Relaxed surfaces of KIr2B2 (I4/mmm)

Miller indices refer to the conventional cell with roughly a = 3.9 Å, c = 11.6 Å. A slab's termination, or an adsorbate's site, needn't be the most stable one. Unless it was free, the lattice is the bulk crystal's, which may come from another functional.

A (001) slab with O added as an adsorbate (8 B, 8 Ir, 4 K and 1 O atoms), relaxed in RPBE with the first 13 atoms held:
21
Lattice="5.6391 0 0 0 5.6391 0 0 0 27.7095" pbc="T T F"
K 0 0 6.815
B 2.82 0 8.898
B 0 2.82 8.898
Ir 1.413 1.413 9.565
Ir 4.226 1.413 9.565
Ir 1.413 4.226 9.565
Ir 4.226 4.226 9.565
B 0 0 10.229
B 2.82 2.82 10.238
K 2.82 0 12.605
K 0 2.82 12.605
B 0 0 14.971
B 2.82 2.82 14.981
Ir 1.394 1.423 15.567
Ir 4.244 1.423 15.567
Ir 1.395 4.216 15.566
Ir 4.245 4.216 15.566
B 2.82 0 16.06
B 0 2.819 16.807
O 0 2.818 18.121
K 2.82 2.819 18.522

A (001) slab with CO added as an adsorbate (8 B, 1 C, 8 Ir, 4 K and 1 O atoms), relaxed in RPBE with the first 13 atoms held:
22
Lattice="5.6391 0 0 0 5.6391 0 0 0 27.7095" pbc="T T F"
K 0 0 6.815
B 2.82 0 8.898
B 0 2.82 8.898
Ir 1.413 1.413 9.565
Ir 4.226 1.413 9.565
Ir 1.413 4.226 9.565
Ir 4.226 4.226 9.565
B 0 0 10.229
B 2.82 2.82 10.238
K 2.82 0 12.605
K 0 2.82 12.605
B 0 0 14.971
B 2.82 2.82 14.981
Ir 1.402 1.424 15.592
Ir 4.231 1.409 15.639
Ir 4.236 4.229 15.604
Ir 1.388 4.223 15.862
B 5.595 2.779 16.317
B 2.907 0.072 16.554
C 2.114 5.032 17.65
K 2.83 2.234 18.663
O 1.829 4.819 18.835

A (001) slab with CO added as an adsorbate (8 B, 1 C, 8 Ir, 4 K and 1 O atoms), relaxed in RPBE with the first 13 atoms held:
22
Lattice="5.6391 0 0 0 5.6391 0 0 0 27.7095" pbc="T T F"
K 0 0 6.815
B 2.82 0 8.898
B 0 2.82 8.898
Ir 1.413 1.413 9.565
Ir 4.226 1.413 9.565
Ir 1.413 4.226 9.565
Ir 4.226 4.226 9.565
B 0 0 10.229
B 2.82 2.82 10.238
K 2.82 0 12.605
K 0 2.82 12.605
B 0 0 14.971
B 2.82 2.82 14.981
Ir 1.401 1.415 15.625
Ir 1.401 4.224 15.625
Ir 4.235 1.406 15.717
Ir 4.235 4.233 15.717
B 0.028 2.82 16.305
B 2.656 0 16.574
C 3.758 0 17.583
K 2.752 2.82 18.545
O 4.294 0 18.69

A (001) slab with CO added as an adsorbate (8 B, 1 C, 8 Ir, 4 K and 1 O atoms), relaxed in RPBE with the first 13 atoms held:
22
Lattice="5.6391 0 0 0 5.6391 0 0 0 27.7095" pbc="T T F"
K 0 0 6.815
B 2.82 0 8.898
B 0 2.82 8.898
Ir 1.413 1.413 9.565
Ir 4.226 1.413 9.565
Ir 1.413 4.226 9.565
Ir 4.226 4.226 9.565
B 0 0 10.229
B 2.82 2.82 10.238
K 2.82 0 12.605
K 0 2.82 12.605
B 0 0 14.971
B 2.82 2.82 14.981
Ir 1.407 1.407 15.643
Ir 4.232 1.407 15.643
Ir 1.407 4.232 15.644
Ir 4.232 4.232 15.643
B 2.82 0 16.312
B 0 2.819 16.312
K 2.83 2.809 18.468
C 3.37 2.269 21.554
O 3.552 2.087 22.674

A (001) slab (8 B, 8 Ir and 4 K atoms), relaxed in RPBE with the first 13 atoms held:
20
Lattice="5.6391 0 0 0 5.6391 0 0 0 27.7095" pbc="T T F"
K 0 0 6.815
B 2.82 0 8.898
B 0 2.82 8.898
Ir 1.413 1.413 9.565
Ir 4.226 1.413 9.565
Ir 1.413 4.226 9.565
Ir 4.226 4.226 9.565
B 0 0 10.229
B 2.82 2.82 10.238
K 2.82 0 12.605
K 0 2.82 12.605
B 0 0 14.971
B 2.82 2.82 14.981
Ir 1.407 1.407 15.643
Ir 4.232 1.407 15.642
Ir 1.407 4.232 15.643
Ir 4.232 4.232 15.644
B 2.82 0 16.311
B 0 2.819 16.312
K 2.821 2.827 18.384
